Relaxed structures: RbFeO6I

Hydrostatic pressure was applied to RbFeO6I. The atoms and the lattice relaxed at each pressure.

RbFeO6I (P312), spin-polarized, relaxed in PBEsol (GPAW) (doubtful: two programs disagree under PBEsol):
{"group": "P312", "cell": {"a": 5.087, "c": 6.329}, "sites": [["Fe", "1d", "1/3", "2/3", 0.5], ["I", "1f", "2/3", "1/3", 0.5], ["O", "6l", 0.0127, 0.3945, 0.673], ["Rb", "1a", 0, 0, 0]]}

RbFeO6I (P312), at 5 GPa, spin-polarized, relaxed in HSE06 (VASP) (doubtful: two programs disagree under PBEsol):
{"group": "P312", "cell": {"a": 4.95, "c": 6.048}, "sites": [["Fe", "1d", "1/3", "2/3", 0.5], ["I", "1f", "2/3", "1/3", 0.5], ["O", "6l", 0.387, 0.0004, 0.6747], ["Rb", "1a", 0, 0, 0]]}

RbFeO6I (P312), at 5 GPa, spin-polarized, relaxed in PBEsol (GPAW) (doubtful: two programs disagree under PBEsol):
{"group": "P312", "cell": {"a": 5.034, "c": 5.915}, "sites": [["Fe", "1d", "1/3", "2/3", 0.5], ["I", "1f", "2/3", "1/3", 0.5], ["O", "6l", 0.0128, 0.3951, 0.6851], ["Rb", "1a", 0, 0, 0]]}

RbFeO6I (P312), at 10 GPa, spin-polarized, relaxed in HSE06 (VASP) (doubtful: two programs disagree under PBEsol):
{"group": "P312", "cell": {"a": 4.914, "c": 5.788}, "sites": [["Fe", "1d", "1/3", "2/3", 0.5], ["I", "1f", "2/3", "1/3", 0.5], ["O", "6l", 0.0002, 0.3879, 0.6825], ["Rb", "1a", 0, 0, 0]]}

RbFeO6I (P312), at 10 GPa, spin-polarized, relaxed in PBEsol (GPAW) (doubtful: two programs disagree under PBEsol):
{"group": "P312", "cell": {"a": 5.01, "c": 5.598}, "sites": [["Fe", "1d", "1/3", "2/3", 0.5], ["I", "1f", "2/3", "1/3", 0.5], ["O", "6l", 0.0128, 0.3997, 0.6963], ["Rb", "1a", 0, 0, 0]]}

RbFeO6I (P312), at 10 GPa, spin-polarized, relaxed in r2SCAN (VASP) (doubtful: two programs disagree under PBEsol):
{"group": "P312", "cell": {"a": 4.938, "c": 5.742}, "sites": [["Fe", "1d", "1/3", "2/3", 0.5], ["I", "1f", "2/3", "1/3", 0.5], ["O", "6l", 0.0024, 0.3904, 0.6863], ["Rb", "1a", 0, 0, 0]]}

RbFeO6I (P312), at 20 GPa, spin-polarized, relaxed in HSE06 (VASP) (doubtful: two programs disagree under PBEsol):
{"group": "P312", "cell": {"a": 4.883, "c": 5.36}, "sites": [["Fe", "1d", "1/3", "2/3", 0.5], ["I", "1f", "2/3", "1/3", 0.5], ["O", "6l", 0.0011, 0.3954, 0.6978], ["Rb", "1a", 0, 0, 0]]}

RbFeO6I (P312), at 20 GPa, spin-polarized, relaxed in PBEsol (GPAW) (doubtful: two programs disagree under PBEsol):
{"group": "P312", "cell": {"a": 5.026, "c": 4.973}, "sites": [["Fe", "1d", "1/3", "2/3", 0.5], ["I", "1f", "2/3", "1/3", 0.5], ["O", "6l", 0.0132, 0.4198, 0.7245], ["Rb", "1a", 0, 0, 0]]}

RbFeO6I (P312), at 20 GPa, spin-polarized, relaxed in r2SCAN (VASP) (doubtful: two programs disagree under PBEsol):
{"group": "P312", "cell": {"a": 4.929, "c": 5.234}, "sites": [["Fe", "1d", "1/3", "2/3", 0.5], ["I", "1f", "2/3", "1/3", 0.5], ["O", "6l", 0.0033, 0.4031, 0.7061], ["Rb", "1a", 0, 0, 0]]}
